Relaxed point defects in Bi25GaO39 (P1)

Each is one defect in a periodic cell, named by the atoms that it adds and removes. Nearby atoms may have rearranged, and its site needn't be the most stable one. Unless it was free, the lattice is the bulk crystal's, which may come from another functional.

Bi in place of one O atom (Bi51Ga2O77, charge +1), loosely relaxed in r2SCAN:
130
Lattice="5.8834 8.3751 -0.0435 -0.0551 -0.1113 14.4032 11.8738 -8.4219 0.0035" pbc="T T T"
Bi 8.878 0.107 -0.008
Bi 5.96 8.318 0.003
Bi 13.85 -5.215 0.054
Bi 10.96 3.174 0.185
Bi 5.041 -1.347 0.285
Bi 14.003 -1.406 0.374
O 11.709 -5.705 0.46
O 8.8 2.67 0.47
O 9.964 -3.382 1.303
Ga 8.076 -3.274 1.285
O 13.523 -3.347 1.316
O 7.498 -1.489 1.328
O 6.205 1.878 1.337
Ga 5.014 5.054 1.324
O 4.619 -3.242 1.371
O 16.306 -1.586 1.359
O 6.88 4.95 1.419
O 9.297 -6.471 1.491
O 13.418 -0.661 2.239
O 4.528 -0.622 2.173
Bi 7.844 2.977 2.3
Bi 10.928 -5.326 2.363
Bi 4.263 1.54 2.411
Bi 13.223 1.55 2.434
Bi 10.867 -1.401 2.713
Bi 7.887 6.905 2.688
O 7.354 -4.106 2.813
O 4.297 4.209 2.835
O 11.666 -7.49 3.042
O 8.689 0.863 3.028
O 13.443 -5.456 3.129
O 10.46 2.964 3.138
Bi 14.084 -3.463 3.431
Bi 5.175 -3.41 3.455
Bi 7.301 -0.603 3.569
Bi 16.175 -0.563 3.62
O 11.757 -2.899 3.877
O 8.797 5.472 3.908
O 2.715 0.249 4.012
O 5.627 1.478 4.016
O 9.136 -1.779 4.095
O 11.566 0.231 4.088
O 14.576 1.459 4.069
O 6.159 6.653 4.088
Bi 1.29 1.599 4.728
Bi 10.162 1.628 4.774
Bi 5.866 4.518 4.766
Bi 8.805 -3.848 4.868
O 3.166 2.344 5.732
O 12.094 2.407 5.733
O 4.172 5.338 5.717
O 7.206 0.123 5.802
O 13.148 -4.119 5.896
O 7.172 -3.023 5.884
O 16.224 0.105 5.851
Bi 4.904 0.934 5.98
Bi 13.704 0.917 6.004
O 10.102 4.28 6.03
Bi 11.993 -2.355 6.154
Bi 8.944 6.033 6.269
O 7.144 4.99 6.544
O 10.219 -3.387 6.6
O 5.674 2.754 6.706
O 8.763 -5.771 6.888
Bi 2.948 3.979 7.137
Bi 16.636 -1.378 7.284
Bi 11.788 3.975 7.262
Bi 10.834 -6.077 7.368
Bi 7.563 -1.183 7.4
Bi 7.701 2.685 7.458
O 14.616 -1.864 7.672
O 5.563 -1.835 7.749
Bi 10.908 0.435 8.173
Bi 1.958 0.505 8.327
O 12.09 -2.598 8.437
O 16.51 0.511 8.527
O 12.993 0.624 8.506
O 7.193 0.758 8.471
O 8.888 5.793 8.491
O 13.394 -5.874 8.577
O 10.424 2.466 8.575
O 3.984 0.758 8.683
Bi 10.105 -3.219 9.194
O 10.442 -5.319 9.335
O 7.094 3.347 9.359
Bi 13.744 -1.572 9.587
Bi 4.709 -1.592 9.714
Bi 7.063 5.52 9.757
Bi 13.742 2.593 9.886
Bi 4.589 2.798 9.89
O 5.541 -3.566 10.212
O 14.475 -3.582 10.197
O 1.403 -0.169 10.228
O 16.114 -1.426 10.454
O 6.836 -1.215 10.496
Bi 7.379 0.796 10.696
Bi 13.069 -4.986 10.846
Bi 16.757 0.537 10.764
Bi 10.019 -0.709 10.859
Bi 10.189 3.337 10.976
O 8.622 -4.014 11.107
O 11.219 -2.586 11.058
O 14.655 1.222 11.168
O 5.411 1.333 11.191
O 5.517 4.302 11.318
O 8.514 5.361 11.251
O 3.003 2.384 11.375
O 12.166 2.437 11.423
Bi 2.92 0.27 12.149
Bi 7.231 -2.912 12.223
Bi 4.206 5.611 12.278
Bi 12.26 0.4 12.411
O 13.161 -4.04 12.917
O 1.22 1.114 13.041
O 10.301 4.322 12.998
O 6.107 6.497 13.021
O 9.046 -1.832 13.071
O 7.205 0.432 13.134
O 10.448 1.224 13.242
O 16.063 0.197 13.285
Bi 10.826 -3.18 13.37
Bi 7.897 5.084 13.361
Bi 5.815 2.193 13.586
Bi 9.13 -6.242 13.741
O 4.2 0.901 13.938
O 2.855 -1.477 14.031
O 11.788 -1.443 14.022
O 7.473 -4.272 14.138
O 13.275 1.022 14.241
O 4.321 4.089 14.198

Bi in place of one O atom (Bi51Ga2O77, charge +3), loosely relaxed in r2SCAN:
130
Lattice="5.8834 8.3751 -0.0435 -0.0551 -0.1113 14.4032 11.8738 -8.4219 0.0035" pbc="T T T"
Bi 0.053 0.001 0.022
Bi 8.843 0.013 0.012
Bi 13.913 -5.282 0.105
Bi 10.85 3.147 0.145
Bi 4.986 -1.374 0.235
Bi 14.006 -1.41 0.195
O 11.774 -5.813 0.497
O 8.711 2.632 0.453
O 9.978 -3.405 1.35
O 13.547 -3.378 1.335
Ga 8.081 -3.34 1.329
O 6.18 1.795 1.343
O 15.086 1.796 1.338
Ga 4.987 5.055 1.308
O 10.458 5.064 1.275
O 7.492 -1.568 1.376
O 16.259 -1.585 1.35
O 6.845 4.969 1.454
Bi 11.053 -1.459 2.061
O 13.289 -0.706 2.061
O 4.503 -0.7 2.173
Bi 10.846 -5.456 2.319
Bi 7.755 2.95 2.289
Bi 4.239 1.456 2.411
Bi 13.155 1.535 2.378
Bi 7.801 6.869 2.649
O 7.384 -4.248 2.846
O 4.242 4.214 2.821
O 11.631 -7.547 3.072
O 8.629 0.88 3.06
O 10.446 3.016 3.073
O 13.304 -5.424 3.303
Bi 14.109 -3.473 3.369
Bi 5.052 -3.324 3.412
Bi 7.256 -0.613 3.533
Bi 16.14 -0.638 3.605
O 11.731 -2.621 3.733
O 11.433 0.269 3.91
O 8.78 5.48 3.882
O 8.995 -1.991 4.002
O 2.685 0.237 3.996
O 5.594 1.454 4.028
O 14.443 1.448 4.054
O 6.108 6.633 4.11
Bi 10.125 1.747 4.693
Bi 8.622 -4.135 4.763
Bi 1.232 1.486 4.777
Bi 5.828 4.518 4.904
Bi 10.699 -1.522 5.273
O 7.205 0.07 5.831
O 16.103 0.081 5.817
O 12.067 2.33 5.774
O 7.157 -3.141 5.879
O 3.087 2.288 5.864
O 4.142 5.312 5.9
Bi 4.943 0.879 5.997
O 10.121 4.32 5.987
Bi 13.79 0.892 6.073
O 10.707 -3.513 6.324
Bi 8.957 6.061 6.29
O 7.172 5.012 6.601
Bi 12.917 -2.762 6.781
O 5.697 2.687 6.771
O 8.764 -5.713 6.872
Bi 11.793 3.945 7.24
Bi 7.642 -1.236 7.413
Bi 16.634 -1.221 7.376
Bi 3.251 3.728 7.425
Bi 10.852 -5.732 7.465
Bi 7.834 2.618 7.494
O 5.649 -1.812 7.757
O 14.617 -1.601 7.896
Bi 1.975 0.486 8.354
Bi 10.866 0.481 8.35
O 10.258 2.498 8.494
O 8.991 5.942 8.531
O 10.692 -7.668 8.579
O 13.453 -5.876 8.589
O 7.506 0.692 8.555
O 12.114 -2.334 8.686
O 4.014 0.719 8.711
O 12.896 0.784 8.72
O 10.364 -4.954 9.344
O 7.297 3.366 9.367
Bi 4.858 -1.579 9.727
Bi 7.12 5.519 9.73
Bi 10.124 -2.839 9.795
Bi 13.878 -1.474 9.905
Bi 13.724 2.629 9.908
Bi 4.883 2.597 9.997
O 5.597 -3.581 10.23
O 14.529 -3.54 10.204
O 1.387 -0.139 10.261
O 10.268 -0.1 10.267
O 7.295 -1.421 10.394
O 16.182 -1.386 10.409
Bi 10.936 -7.796 10.808
Bi 7.862 0.549 10.781
Bi 13.171 -4.965 10.919
Bi 10.122 3.403 10.937
O 14.659 1.196 11.107
O 5.72 1.135 11.214
O 8.563 5.434 11.244
O 8.725 -4.033 11.329
O 11.567 -2.861 11.303
O 5.698 4.283 11.343
O 12.069 2.32 11.371
O 3.182 2.375 11.423
Bi 2.928 0.255 12.132
Bi 11.756 0.268 12.095
Bi 7.301 -2.84 12.313
Bi 4.307 5.523 12.289
O 13.238 -4.096 12.998
O 1.266 1.14 13.048
O 10.242 4.31 12.982
O 6.129 6.528 13.003
O 9.14 -1.845 13.051
O 10.138 1.153 13.061
O 7.126 0.175 13.209
O 16.058 0.163 13.213
Bi 10.816 -3.388 13.302
Bi 7.851 5.082 13.316
Bi 8.897 -6.394 13.549
Bi 5.885 2.029 13.532
O 13.154 0.716 13.907
O 4.218 0.817 13.948
O 2.816 -1.497 14.047
O 7.431 -4.317 14.198
O 11.738 -1.708 14.224
O 4.369 4.084 14.161

Bi in place of one O atom (Bi51Ga2O77, charge +5), loosely relaxed in r2SCAN:
130
Lattice="5.8834 8.3751 -0.0435 -0.0551 -0.1113 14.4032 11.8738 -8.4219 0.0035" pbc="T T T"
Bi 0.119 -0.076 0.033
Bi 8.897 0.238 0
Bi 13.866 -5.227 0.107
Bi 11.113 3.395 0.149
Bi 5.011 -1.283 0.227
O 11.674 -5.697 0.438
Bi 13.964 -1.387 0.365
O 8.875 2.67 0.384
O 13.497 -3.343 1.32
Ga 8.105 -3.156 1.281
O 7.61 -1.344 1.287
O 6.214 1.892 1.302
O 6.895 4.917 1.299
Ga 5.023 4.995 1.306
O 9.962 -3.384 1.38
O 4.727 -3.268 1.388
O 16.41 -1.62 1.392
O 9.244 -6.535 1.5
O 4.501 -0.641 2.159
Bi 7.844 3.053 2.17
Bi 10.892 -5.38 2.35
O 13.402 -0.628 2.254
Bi 13.109 1.548 2.407
Bi 4.269 1.558 2.404
Bi 2.073 -1.431 2.711
Bi 10.887 -1.425 2.716
O 4.329 4.185 2.845
O 7.388 -3.91 2.86
O 11.702 -7.541 2.977
O 8.733 0.895 2.96
O 13.435 -5.471 3.11
O 10.709 2.984 3.213
Bi 14.05 -3.48 3.448
Bi 5.216 -3.341 3.518
Bi 16.274 -0.699 3.478
Bi 7.31 -0.551 3.502
O 11.766 -2.878 3.949
O 8.803 5.46 3.89
O 2.728 0.247 4.012
O 11.569 0.313 4.036
O 5.633 1.496 4
O 9.14 -1.708 4.127
O 6.18 6.621 4.072
O 14.251 1.853 4.171
Bi 10.044 1.608 4.648
Bi 8.789 -3.826 4.725
Bi 1.26 1.584 4.704
Bi 5.832 4.471 4.759
O 3.135 2.307 5.746
O 4.151 5.33 5.69
O 7.142 -3.157 5.84
O 7.23 0.164 5.766
O 16.108 0.152 5.82
O 13.15 -4.151 5.858
Bi 13.769 0.765 5.902
Bi 4.878 0.92 5.941
O 10.149 4.305 6.053
Bi 11.95 -2.462 6.229
Bi 8.921 6.033 6.187
O 11.8 1.904 6.462
O 7.186 4.934 6.568
O 10.208 -3.544 6.715
O 5.621 2.743 6.712
O 8.614 -6.014 7.099
Bi 2.937 3.952 7.125
Bi 16.582 -1.347 7.228
Bi 10.718 -6.077 7.33
Bi 7.633 -1.152 7.322
Bi 7.669 2.705 7.386
Bi 11.787 4.097 7.36
O 5.644 -1.831 7.702
O 14.557 -1.776 7.657
Bi 10.855 0.778 8.055
Bi 1.872 0.481 8.296
O 12.246 -2.887 8.509
O 16.547 0.514 8.542
O 7.247 0.72 8.478
O 8.901 6.025 8.514
O 13.484 -5.886 8.622
O 3.925 0.619 8.656
O 10.226 2.624 8.73
Bi 10.231 -3.223 9.191
O 10.35 -5.288 9.325
O 12.48 0.553 9.271
O 7.117 3.345 9.318
Bi 13.789 -1.702 9.641
Bi 4.674 -1.436 9.576
Bi 7.034 5.527 9.756
Bi 13.75 2.651 9.91
Bi 4.555 2.776 9.879
O 5.589 -3.466 10.183
O 1.316 -0.166 10.224
O 14.563 -3.67 10.259
O 16.132 -1.476 10.45
O 7.632 -1.107 10.63
Bi 7.492 1.091 10.626
Bi 16.794 0.478 10.745
Bi 13.096 -5.061 10.839
Bi 10.17 3.501 10.989
O 8.605 -3.964 11.078
O 5.471 1.249 11.082
O 11.249 -2.68 11.19
Bi 9.792 -0.934 11.242
O 14.6 1.253 11.24
O 8.518 5.422 11.222
O 5.523 4.26 11.288
O 3.043 2.325 11.396
O 12.188 2.603 11.568
Bi 2.883 0.222 12.135
Bi 7.14 -2.907 12.15
Bi 12.442 0.514 12.155
Bi 4.195 5.556 12.276
O 10.218 0.763 12.596
O 13.183 -4.081 12.935
O 9.086 -1.845 13.002
O 1.212 1.111 13.014
O 10.349 4.515 13.012
O 6.102 6.481 12.998
O 7.215 0.461 13.138
O 16.067 0.186 13.315
Bi 7.87 5.089 13.346
Bi 11.014 -3.296 13.417
Bi 5.795 2.154 13.539
Bi 9.211 -6.286 13.738
O 4.205 0.83 13.911
O 11.852 -1.475 13.993
O 13.266 0.992 14.033
O 2.816 -1.481 14.073
O 7.317 -4.131 14.205
O 4.267 4.052 14.202

Bi in place of one O atom (Bi51Ga2O77, charge -1), loosely relaxed in r2SCAN:
130
Lattice="5.8834 8.3751 -0.0435 -0.0551 -0.1113 14.4032 11.8738 -8.4219 0.0035" pbc="T T T"
Bi 5.938 8.309 0.015
Bi 13.844 -5.268 0.117
Bi 10.956 3.168 0.162
Bi 5.016 -1.362 0.293
Bi 14.007 -1.425 0.365
O 11.703 -5.711 0.504
O 8.8 2.655 0.461
O 13.53 -3.355 1.336
Ga 8.057 -3.288 1.309
O 6.196 1.866 1.344
Ga 5.015 5.021 1.328
O 4.603 -3.261 1.363
O 16.297 -1.624 1.358
O 7.501 -1.5 1.367
O 6.88 4.935 1.43
O 9.279 -6.443 1.493
O 9.93 -3.403 1.46
O 13.426 -0.665 2.223
O 4.511 -0.648 2.189
Bi 7.848 2.96 2.29
Bi 10.892 -5.31 2.389
Bi 4.269 1.522 2.432
Bi 13.208 1.542 2.429
Bi 10.865 -1.428 2.712
Bi 7.86 6.901 2.685
O 7.296 -4.138 2.804
O 4.308 4.174 2.844
O 11.669 -7.524 3.056
O 8.691 0.861 3.055
O 10.44 2.975 3.117
O 13.459 -5.467 3.152
Bi 5.18 -3.407 3.446
Bi 14.083 -3.469 3.456
Bi 7.326 -0.616 3.619
Bi 16.154 -0.574 3.625
O 11.799 -2.883 3.892
O 8.772 5.475 3.907
O 2.688 0.226 4.032
O 14.583 1.443 4.049
O 5.629 1.45 4.037
O 9.172 -1.769 4.114
O 11.572 0.248 4.072
O 6.14 6.639 4.097
Bi 1.269 1.588 4.738
Bi 10.174 1.644 4.761
Bi 5.86 4.502 4.764
Bi 8.828 -3.849 4.904
O 12.122 2.472 5.682
O 4.162 5.303 5.716
O 16.184 0.068 5.835
O 7.268 0.157 5.833
O 3.16 2.298 5.761
O 13.175 -4.121 5.878
O 7.212 -2.939 5.863
Bi 4.93 0.937 6.024
Bi 13.716 0.953 6.008
O 10.156 4.371 5.995
Bi 12.009 -2.375 6.218
Bi 8.942 6.077 6.242
O 7.171 4.993 6.534
O 10.239 -3.414 6.569
O 5.675 2.787 6.689
O 8.769 -5.725 6.858
Bi 2.929 3.925 7.17
Bi 11.843 4.049 7.23
Bi 16.603 -1.402 7.274
Bi 7.711 2.718 7.437
Bi 10.846 -6.006 7.452
Bi 7.6 -1.117 7.481
O 14.589 -1.882 7.68
O 5.59 -1.784 7.763
Bi 10.892 0.609 8.045
Bi 1.92 0.484 8.304
O 12.137 -2.77 8.441
O 13.333 -5.89 8.473
O 16.527 0.48 8.503
O 12.974 0.74 8.466
O 7.133 0.819 8.472
O 10.422 2.649 8.459
O 8.875 5.924 8.488
O 3.941 0.78 8.642
O 7.149 3.424 9.319
O 10.402 -5.428 9.436
Bi 10.122 -3.184 9.428
Bi 13.688 -1.677 9.602
Bi 4.752 -1.531 9.731
Bi 7.067 5.554 9.746
Bi 13.749 2.607 9.877
Bi 4.534 2.738 9.992
O 14.436 -3.642 10.231
O 5.553 -3.517 10.223
O 1.395 -0.094 10.238
O 16.072 -1.463 10.452
O 6.907 -1.17 10.456
Bi 10.036 -0.443 10.552
Bi 16.714 0.522 10.734
Bi 7.413 0.887 10.731
Bi 12.956 -4.991 10.924
Bi 10.206 3.347 10.935
O 11.509 -3.178 11.115
O 8.637 -3.995 11.172
O 14.62 1.207 11.163
O 5.266 1.201 11.256
O 5.54 4.279 11.339
O 8.506 5.41 11.252
O 12.158 2.445 11.412
O 3.008 2.416 11.504
Bi 7.267 -2.814 12.225
Bi 2.913 0.296 12.156
Bi 4.207 5.579 12.283
Bi 12.228 0.359 12.374
O 13.159 -4.106 12.982
O 9.094 -1.81 13.015
O 10.259 4.3 12.984
O 6.089 6.497 13.024
O 7.205 0.378 13.146
O 1.208 1.125 13.098
O 10.449 1.187 13.248
Bi 10.865 -3.228 13.268
O 16.029 0.19 13.321
Bi 7.885 5.06 13.341
Bi 5.794 2.135 13.57
Bi 9.09 -6.249 13.737
O 11.821 -1.48 13.94
O 4.181 0.857 13.996
O 7.469 -4.242 14.137
O 2.838 -1.523 14.072
O 13.262 1.006 14.247
O 4.334 4.054 14.202
Bi 8.858 -0.049 14.364

Bi in place of one O atom (Bi51Ga2O77, charge -3), loosely relaxed in r2SCAN:
130
Lattice="5.8834 8.3751 -0.0435 -0.0551 -0.1113 14.4032 11.8738 -8.4219 0.0035" pbc="T T T"
Bi 8.839 -0.072 0.044
Bi 5.896 8.341 0.03
Bi 13.895 -5.284 0.091
Bi 10.893 3.1 0.138
Bi 13.929 -1.374 0.228
Bi 5.025 -1.436 0.255
O 11.746 -5.731 0.443
O 8.736 2.626 0.451
O 9.875 -3.465 1.243
O 13.582 -3.378 1.162
Ga 8.009 -3.375 1.301
O 7.362 -1.615 1.277
O 16.347 -1.625 1.329
O 6.233 1.777 1.328
Ga 5.058 5.015 1.325
O 10.535 5.003 1.296
O 9.164 -6.494 1.355
O 6.931 4.949 1.375
O 4.498 -0.682 2.13
O 13.36 -0.666 2.118
Bi 10.835 -5.325 2.282
Bi 7.802 2.94 2.285
Bi 4.246 1.529 2.392
Bi 10.901 -1.379 2.481
Bi 13.233 1.589 2.46
Bi 2.045 -1.473 2.675
O 7.414 -4.274 2.843
O 4.386 4.146 2.836
O 11.629 -7.56 2.977
O 13.578 -5.545 3.007
O 8.639 0.882 3.037
O 10.493 2.895 3.144
Bi 14.05 -3.447 3.324
O 11.743 -3.026 3.37
Bi 5.206 -3.474 3.476
Bi 16.198 -0.659 3.63
Bi 7.246 -0.585 3.575
O 9.051 -1.824 3.681
O 2.811 0.248 3.939
O 8.859 5.502 3.868
O 5.576 1.528 4.035
O 14.577 1.405 4.051
O 6.198 6.614 4.07
O 11.442 0.024 4.153
Bi 1.26 1.53 4.65
Bi 10.152 1.568 4.786
Bi 8.946 -3.64 4.877
Bi 5.853 4.488 4.863
O 7.135 -2.914 5.672
O 12.095 2.358 5.718
Bi 12.364 -4.026 5.805
O 7.373 0.115 5.753
O 16.251 0.053 5.835
O 10.233 4.404 5.849
O 4.188 5.339 5.809
Bi 4.892 0.978 6.015
O 3.068 2.201 5.971
Bi 13.871 1.093 6.117
Bi 3.129 -2.275 6.258
O 9.694 -2.197 6.402
Bi 11.617 -1.281 6.553
O 7.258 5.014 6.551
O 5.752 2.718 6.754
O 8.897 -5.522 6.873
Bi 11.839 4.047 7.19
Bi 16.571 -1.387 7.329
Bi 7.744 -1.245 7.307
Bi 2.872 3.941 7.438
Bi 7.896 2.692 7.457
Bi 10.896 -6.054 7.694
O 5.572 -1.899 7.701
O 14.54 -1.803 7.711
Bi 2.015 0.395 8.308
O 10.191 3.022 8.311
O 8.886 6.079 8.508
O 11.833 -2.025 8.627
O 7.758 0.762 8.577
O 12.897 0.852 8.604
O 13.391 -6.014 8.665
O 16.201 0.43 8.691
O 4.045 0.67 8.692
Bi 10.69 0.817 8.781
O 7.272 3.415 9.321
O 10.395 -5.142 9.497
Bi 13.745 -1.5 9.649
Bi 4.854 -1.551 9.67
Bi 7.081 5.553 9.73
Bi 10.028 -2.765 9.782
Bi 4.839 2.609 9.93
Bi 13.777 2.605 9.925
O 14.253 -3.603 9.975
O 1.379 -0.203 10.213
O 5.63 -3.544 10.292
O 7.161 -1.404 10.459
O 16.14 -1.548 10.56
O 9.963 -0.667 10.557
Bi 16.73 0.434 10.843
Bi 7.904 0.507 10.819
Bi 13.008 -5.004 10.915
Bi 10.139 3.404 10.898
O 11.539 -3.007 11.222
O 5.697 1.163 11.178
O 14.616 1.156 11.19
O 8.519 5.43 11.246
O 5.616 4.245 11.345
O 8.651 -4.066 11.403
O 12.082 2.347 11.396
O 3.138 2.36 11.36
Bi 11.771 0.197 12.144
Bi 2.93 0.27 12.105
Bi 7.189 -2.873 12.294
Bi 4.245 5.461 12.344
O 13.3 -4.108 12.924
O 1.237 1.073 13.025
O 10.221 4.254 12.982
O 9.049 -1.939 13.143
O 10.132 1.078 13.067
O 6.054 6.476 13.061
O 7.141 0.147 13.211
Bi 10.811 -3.332 13.327
O 16.014 0.18 13.282
Bi 7.834 5.05 13.347
Bi 8.847 -6.324 13.535
Bi 5.899 2.019 13.503
O 4.228 0.817 13.894
O 13.089 0.805 13.89
O 11.726 -1.541 13.975
O 2.805 -1.545 14.061
O 7.299 -4.395 14.2
O 4.446 3.986 14.204

Bi in place of one O atom (Bi51Ga2O77, charge +2, atomic moments summing to 0.7 μB), loosely relaxed in r2SCAN:
130
Lattice="5.8834 8.3751 -0.0435 -0.0551 -0.1113 14.4032 11.8738 -8.4219 0.0035" pbc="T T T"
Bi 0.053 -0.005 0.021
Bi 8.859 0.002 0.027
Bi 13.923 -5.276 0.105
Bi 10.853 3.153 0.142
Bi 4.989 -1.352 0.226
Bi 13.979 -1.41 0.202
O 8.706 2.655 0.435
O 11.787 -5.816 0.501
Ga 8.063 -3.358 1.329
O 13.531 -3.376 1.343
O 16.273 -1.572 1.339
O 6.165 1.829 1.334
O 15.101 1.788 1.336
Ga 4.985 5.066 1.293
O 10.481 5.081 1.259
O 9.959 -3.437 1.36
O 7.496 -1.574 1.358
O 6.846 4.982 1.441
Bi 11.015 -1.484 2.137
O 13.286 -0.705 2.073
O 4.521 -0.679 2.166
Bi 10.848 -5.458 2.317
Bi 7.748 2.978 2.267
Bi 4.24 1.477 2.414
Bi 13.155 1.532 2.382
Bi 7.817 6.885 2.668
O 7.35 -4.226 2.843
O 4.238 4.227 2.806
O 8.611 0.897 3.021
O 10.45 3.037 3.037
O 11.658 -7.543 3.086
O 13.312 -5.392 3.355
Bi 14.107 -3.441 3.379
Bi 5.107 -3.322 3.387
Bi 7.281 -0.622 3.529
Bi 16.161 -0.63 3.609
O 11.727 -2.611 3.792
O 11.405 0.317 3.818
O 8.8 5.488 3.884
O 9.051 -1.938 3.952
O 2.695 0.254 4.008
O 14.458 1.39 4.043
O 5.585 1.477 4.032
O 6.139 6.638 4.118
Bi 10.088 1.766 4.648
Bi 8.717 -4.05 4.799
Bi 1.25 1.505 4.809
Bi 5.867 4.519 4.907
Bi 10.732 -1.38 5.347
O 7.219 0.06 5.819
O 16.139 0.08 5.819
O 12.024 2.252 5.815
O 7.173 -3.13 5.867
O 4.193 5.319 5.897
Bi 4.95 0.886 6.001
O 3.095 2.255 5.952
O 10.146 4.296 5.974
Bi 13.796 0.875 6.063
O 10.42 -3.359 6.346
Bi 8.996 6.044 6.281
O 7.205 5.006 6.602
Bi 12.784 -2.912 6.773
O 5.753 2.676 6.757
O 8.741 -5.706 6.866
Bi 11.815 3.921 7.231
Bi 7.664 -1.258 7.388
Bi 16.6 -1.266 7.365
Bi 10.814 -5.761 7.499
Bi 7.857 2.6 7.488
Bi 3.263 3.755 7.496
O 5.654 -1.825 7.739
O 14.553 -1.627 7.826
Bi 1.978 0.484 8.355
Bi 10.879 0.483 8.359
O 16.546 0.707 8.531
O 10.309 2.506 8.522
O 9.01 5.917 8.528
O 13.446 -5.886 8.618
O 7.512 0.684 8.559
O 12.067 -2.364 8.701
O 4.017 0.668 8.735
O 12.913 0.748 8.749
O 10.342 -4.961 9.365
O 7.33 3.356 9.365
Bi 4.866 -1.585 9.708
Bi 7.123 5.506 9.71
Bi 10.092 -2.836 9.812
Bi 13.857 -1.467 9.851
Bi 13.711 2.629 9.923
Bi 4.912 2.558 9.976
O 5.614 -3.594 10.236
O 14.514 -3.538 10.181
O 1.376 -0.146 10.257
O 10.265 -0.12 10.265
O 7.322 -1.443 10.406
O 16.172 -1.38 10.386
Bi 10.932 -7.798 10.811
Bi 7.865 0.533 10.783
Bi 13.176 -4.969 10.913
Bi 10.122 3.398 10.932
O 14.655 1.198 11.12
O 5.72 1.076 11.237
O 8.56 5.439 11.236
O 11.54 -2.852 11.314
O 5.693 4.294 11.314
O 8.702 -4.055 11.354
O 12.06 2.307 11.378
O 3.187 2.374 11.397
Bi 2.932 0.259 12.117
Bi 11.758 0.25 12.102
Bi 7.281 -2.846 12.321
Bi 4.3 5.528 12.267
O 13.248 -4.088 12.998
O 1.274 1.148 13.043
O 10.245 4.311 12.974
O 6.125 6.532 12.992
O 9.127 -1.858 13.067
O 10.137 1.138 13.059
O 7.133 0.175 13.241
O 16.068 0.169 13.199
Bi 10.815 -3.378 13.314
Bi 7.851 5.09 13.307
Bi 8.901 -6.391 13.547
Bi 5.891 2.024 13.514
O 13.157 0.719 13.905
O 4.213 0.832 13.939
O 2.818 -1.49 14.036
O 4.368 4.098 14.144
O 7.414 -4.331 14.194
O 11.722 -1.684 14.214

Bi in place of one O atom (Bi51Ga2O77, charge +4, atomic moments summing to 0.8 μB), loosely relaxed in r2SCAN:
130
Lattice="5.8834 8.3751 -0.0435 -0.0551 -0.1113 14.4032 11.8738 -8.4219 0.0035" pbc="T T T"
Bi 0.047 0.046 0.034
Bi 8.839 0.005 0.014
Bi 13.933 -5.266 0.127
Bi 4.962 -1.397 0.23
Bi 14.021 -1.411 0.219
Bi 10.834 3.125 0.158
O 8.703 2.629 0.432
O 11.771 -5.753 0.501
O 16.277 -1.58 1.342
O 6.203 1.772 1.326
O 15.087 1.819 1.338
O 10.452 5.044 1.288
Ga 4.998 5.057 1.3
O 9.981 -3.397 1.391
O 13.623 -3.357 1.356
Ga 8.091 -3.338 1.354
O 7.531 -1.56 1.389
O 6.861 4.952 1.423
Bi 11.066 -1.441 2.085
O 13.299 -0.676 2.074
O 4.492 -0.724 2.172
Bi 10.853 -5.424 2.332
Bi 7.764 2.949 2.274
Bi 4.268 1.44 2.386
Bi 13.162 1.551 2.372
Bi 7.833 6.887 2.62
O 4.3 4.205 2.826
O 7.384 -4.2 2.887
O 8.648 0.848 3.017
O 11.637 -7.534 3.063
O 10.413 2.991 3.073
O 13.304 -5.429 3.247
Bi 14.16 -3.51 3.405
Bi 5.028 -3.353 3.43
Bi 7.291 -0.638 3.54
Bi 16.135 -0.617 3.58
O 11.801 -2.658 3.697
O 11.444 0.245 3.913
O 8.747 5.478 3.883
O 2.694 0.222 3.975
O 5.683 1.356 3.959
O 14.442 1.451 4.055
O 6.111 6.668 4.088
O 9.079 -1.953 4.175
Bi 1.246 1.497 4.735
Bi 10.086 1.686 4.671
Bi 8.615 -4.111 4.791
Bi 5.927 4.578 4.825
Bi 10.895 -1.586 5.308
O 3.174 2.349 5.629
O 12.015 2.318 5.738
O 16.041 0.046 5.825
O 7.198 0.084 5.838
O 7.117 -3.144 5.894
Bi 4.973 0.796 5.903
O 4.22 5.232 5.897
Bi 13.724 0.864 6.03
O 10.077 4.306 5.985
Bi 8.956 6.076 6.3
O 10.746 -3.581 6.353
O 7.147 5.081 6.606
O 5.674 2.662 6.705
O 8.637 -5.745 6.884
Bi 12.91 -3.124 7.002
Bi 11.76 3.902 7.212
Bi 3.665 3.466 7.332
Bi 16.585 -1.289 7.351
Bi 7.644 -1.247 7.398
Bi 10.748 -5.836 7.453
Bi 7.91 2.615 7.55
O 5.641 -1.752 7.76
O 14.561 -1.667 7.868
Bi 1.845 0.661 8.276
O 13.239 -5.71 8.416
Bi 10.823 0.424 8.366
O 3.863 1.233 8.361
O 10.171 2.452 8.448
O 9.027 5.911 8.526
O 16.527 0.646 8.561
O 7.552 0.693 8.559
O 12.045 -2.305 8.707
O 12.847 0.764 8.728
O 10.259 -4.992 9.316
O 7.312 3.416 9.385
Bi 7.185 5.583 9.713
Bi 4.901 -1.629 9.756
Bi 10.058 -2.891 9.85
Bi 13.909 -1.431 9.895
Bi 13.7 2.622 9.892
Bi 4.923 2.726 10.124
O 5.572 -3.591 10.229
O 1.469 0.004 10.219
O 14.54 -3.496 10.283
O 10.229 -0.125 10.291
O 7.257 -1.441 10.399
O 16.186 -1.373 10.445
Bi 10.915 -7.766 10.826
Bi 7.852 0.523 10.795
Bi 13.165 -4.915 10.948
Bi 10.093 3.402 10.991
O 14.636 1.173 11.084
O 5.69 1.127 11.189
O 11.548 -2.956 11.312
O 8.6 5.487 11.253
O 8.694 -4.078 11.361
O 12.041 2.317 11.368
O 5.741 4.343 11.421
O 3.201 2.42 11.475
Bi 2.924 0.294 12.138
Bi 11.75 0.273 12.103
Bi 4.3 5.578 12.322
Bi 7.306 -2.869 12.38
O 13.23 -4.078 13.022
O 10.124 1.158 13.049
O 10.262 4.307 12.992
O 6.138 6.577 13.015
O 9.143 -1.869 13.07
O 1.259 1.176 13.052
O 7.116 0.154 13.209
O 16.051 0.18 13.213
Bi 7.812 5.109 13.319
Bi 10.837 -3.415 13.354
Bi 8.878 -6.385 13.552
Bi 5.889 2.019 13.553
O 13.125 0.742 13.915
O 4.22 0.813 13.979
O 2.803 -1.494 14.079
O 7.446 -4.314 14.224
O 4.372 4.078 14.164
O 11.746 -1.719 14.265
